Relaxed structures from a DFT study of MeCpH adsorbed on Rh(111)

They can include metastable forms and reference structures, such as a clean host or a free molecule. Learned potentials proposed many of the starting structures, and made any amorphous part.

A slab (C6H8Rh64), relaxed in rev-vdW-DF2 with the first 32 atoms held:
78
Lattice="10.7803 0 0 -5.3901 9.336 0 0 0 25" pbc="T T F"
Rh 0 1.556 6
Rh 2.695 1.556 6
Rh 5.39 1.556 6
Rh 8.085 1.556 6
Rh -1.347 3.89 6
Rh 1.347 3.89 6
Rh 4.043 3.89 6
Rh 6.738 3.89 6
Rh -2.695 6.224 6
Rh 0 6.224 6
Rh 2.695 6.224 6
Rh 5.39 6.224 6
Rh -4.043 8.558 6
Rh -1.348 8.558 6
Rh 1.348 8.558 6
Rh 4.043 8.558 6
Rh 1.347 0.778 8.2
Rh 4.043 0.778 8.2
Rh 6.738 0.778 8.2
Rh 9.433 0.778 8.2
Rh 0 3.112 8.2
Rh 2.695 3.112 8.2
Rh 5.39 3.112 8.2
Rh 8.085 3.112 8.2
Rh -1.347 5.446 8.2
Rh 1.347 5.446 8.2
Rh 4.043 5.446 8.2
Rh 6.738 5.446 8.2
Rh -2.695 7.78 8.2
Rh 0 7.78 8.2
Rh 2.695 7.78 8.2
Rh 5.39 7.78 8.2
Rh 1.344 2.335 10.358
Rh 4.035 2.336 10.364
Rh 6.731 2.343 10.36
Rh 9.427 2.337 10.362
Rh -2.704 4.681 10.366
Rh -0.009 4.674 10.36
Rh 2.695 4.676 10.363
Rh 5.393 4.687 10.373
Rh -4.046 7.011 10.39
Rh -1.373 7 10.376
Rh 1.342 7.004 10.368
Rh 4.056 7.004 10.374
Rh -5.39 9.334 10.373
Rh -2.722 9.321 10.395
Rh -0.018 9.331 10.371
Rh 2.704 9.328 10.37
Rh -0.018 1.592 12.518
Rh 2.704 1.585 12.522
Rh 5.388 1.559 12.53
Rh 8.07 1.563 12.528
Rh -1.35 3.892 12.528
Rh 1.342 3.902 12.522
Rh 4.033 3.898 12.527
Rh 6.734 3.863 12.515
Rh 0.004 6.222 12.527
Rh 2.683 6.224 12.529
Rh -1.334 8.565 12.53
Rh 1.342 8.562 12.532
Rh 4.005 8.585 12.53
Rh -2.693 6.209 12.626
Rh 5.406 6.202 12.613
Rh -4.057 8.619 12.709
C 6.089 6.515 14.608
C -3.209 6.362 14.669
C 5.816 7.954 14.664
H -1.656 7.972 14.818
H 4.825 8.357 14.909
C -3.751 8.696 14.852
H -2.83 5.45 15.146
H 5.43 5.807 15.129
H 0.799 1.327 15.215
H 2.583 1.283 15.183
C -2.665 7.691 15.195
C 1.679 0.722 15.483
H -2.562 7.643 16.304
H 1.71 0.621 16.585

A slab (C6H8Rh64), relaxed in rev-vdW-DF2 with the first 32 atoms held:
78
Lattice="10.7803 0 0 -5.3901 9.336 0 0 0 25" pbc="T T F"
Rh 0 1.556 6
Rh 2.695 1.556 6
Rh 5.39 1.556 6
Rh 8.085 1.556 6
Rh -1.347 3.89 6
Rh 1.347 3.89 6
Rh 4.043 3.89 6
Rh 6.738 3.89 6
Rh -2.695 6.224 6
Rh 0 6.224 6
Rh 2.695 6.224 6
Rh 5.39 6.224 6
Rh -4.043 8.558 6
Rh -1.348 8.558 6
Rh 1.348 8.558 6
Rh 4.043 8.558 6
Rh 1.347 0.778 8.2
Rh 4.043 0.778 8.2
Rh 6.738 0.778 8.2
Rh 9.433 0.778 8.2
Rh 0 3.112 8.2
Rh 2.695 3.112 8.2
Rh 5.39 3.112 8.2
Rh 8.085 3.112 8.2
Rh -1.347 5.446 8.2
Rh 1.347 5.446 8.2
Rh 4.043 5.446 8.2
Rh 6.738 5.446 8.2
Rh -2.695 7.78 8.2
Rh 0 7.78 8.2
Rh 2.695 7.78 8.2
Rh 5.39 7.78 8.2
Rh 2.691 0.008 10.358
Rh 5.382 0.003 10.364
Rh 1.346 2.344 10.366
Rh 6.724 2.337 10.358
Rh 9.426 2.337 10.36
Rh 4.035 2.365 10.397
Rh 0.004 4.67 10.366
Rh 2.7 4.679 10.392
Rh 5.373 4.666 10.37
Rh 8.072 4.668 10.36
Rh -1.347 7.002 10.358
Rh 1.361 6.992 10.391
Rh 4.031 6.997 10.369
Rh 6.716 6.994 10.37
Rh 2.686 9.333 10.359
Rh 5.379 9.333 10.359
Rh -0.02 1.543 12.524
Rh 2.678 1.53 12.516
Rh 5.393 1.549 12.528
Rh 8.076 1.559 12.528
Rh -1.378 3.89 12.523
Rh 1.3 3.873 12.532
Rh 6.745 3.875 12.521
Rh -2.707 6.227 12.524
Rh -0.042 6.24 12.523
Rh 5.4 6.234 12.511
Rh -4.054 8.558 12.526
Rh -1.363 8.558 12.526
Rh 1.328 8.58 12.528
Rh 4.027 8.583 12.514
Rh 2.661 6.237 12.722
Rh 4.026 3.869 12.754
H 1.241 3.834 14.537
C 4.402 4.837 14.697
C 3.663 6.115 14.678
C 3.472 3.749 14.84
C 2.257 5.835 14.777
H 5.447 4.78 15.014
H 4.126 7.056 14.981
C 2.095 4.359 15.074
H 3.123 1.645 15.229
H 1.548 6.554 15.192
H 4.833 2.133 15.322
C 3.804 2.458 15.535
H 1.799 4.213 16.136
H 3.697 2.585 16.63

A slab (C6H8Rh64), relaxed in rev-vdW-DF2 with the first 32 atoms held:
78
Lattice="10.7803 0 0 -5.3901 9.336 0 0 0 25" pbc="T T F"
Rh 0 1.556 6
Rh 2.695 1.556 6
Rh 5.39 1.556 6
Rh 8.085 1.556 6
Rh -1.347 3.89 6
Rh 1.347 3.89 6
Rh 4.043 3.89 6
Rh 6.738 3.89 6
Rh -2.695 6.224 6
Rh 0 6.224 6
Rh 2.695 6.224 6
Rh 5.39 6.224 6
Rh -4.043 8.558 6
Rh -1.348 8.558 6
Rh 1.348 8.558 6
Rh 4.043 8.558 6
Rh 1.347 0.778 8.2
Rh 4.043 0.778 8.2
Rh 6.738 0.778 8.2
Rh 9.433 0.778 8.2
Rh 0 3.112 8.2
Rh 2.695 3.112 8.2
Rh 5.39 3.112 8.2
Rh 8.085 3.112 8.2
Rh -1.347 5.446 8.2
Rh 1.347 5.446 8.2
Rh 4.043 5.446 8.2
Rh 6.738 5.446 8.2
Rh -2.695 7.78 8.2
Rh 0 7.78 8.2
Rh 2.695 7.78 8.2
Rh 5.39 7.78 8.2
Rh -1.356 2.347 10.364
Rh 1.341 2.336 10.365
Rh 4.037 2.333 10.361
Rh 6.732 2.34 10.364
Rh -2.695 4.695 10.388
Rh -0.01 4.678 10.363
Rh 2.686 4.673 10.361
Rh 5.39 4.675 10.363
Rh -4.028 6.998 10.381
Rh -1.349 7.007 10.389
Rh 1.325 7 10.378
Rh 4.038 7.005 10.367
Rh -5.386 9.331 10.364
Rh -2.695 9.329 10.367
Rh -0.021 9.326 10.383
Rh 2.677 9.333 10.368
Rh -0.017 1.558 12.527
Rh 2.678 1.574 12.523
Rh 5.388 1.577 12.525
Rh 8.077 1.556 12.531
Rh -1.356 3.861 12.515
Rh 1.346 3.885 12.526
Rh 4.036 3.895 12.524
Rh 6.72 3.893 12.53
Rh 2.701 6.221 12.526
Rh 5.373 6.221 12.528
Rh -4.089 8.578 12.516
Rh 1.347 8.567 12.532
Rh 4.029 8.564 12.531
Rh 0.018 6.205 12.612
Rh -1.362 8.599 12.627
Rh -2.683 6.244 12.701
C -1.835 5.948 14.697
C -0.378 6.212 14.684
C -2.529 7.207 14.697
C -1.541 8.316 14.732
H 0.684 8.174 14.848
H 2.521 0.674 15.085
H -2.259 5.019 15.087
H 0.267 5.451 15.138
H -3.547 7.339 15.076
C -0.236 7.648 15.178
H 4.248 1.014 15.376
C 3.465 0.245 15.466
H -0.204 7.649 16.293
H 3.325 0.03 16.544
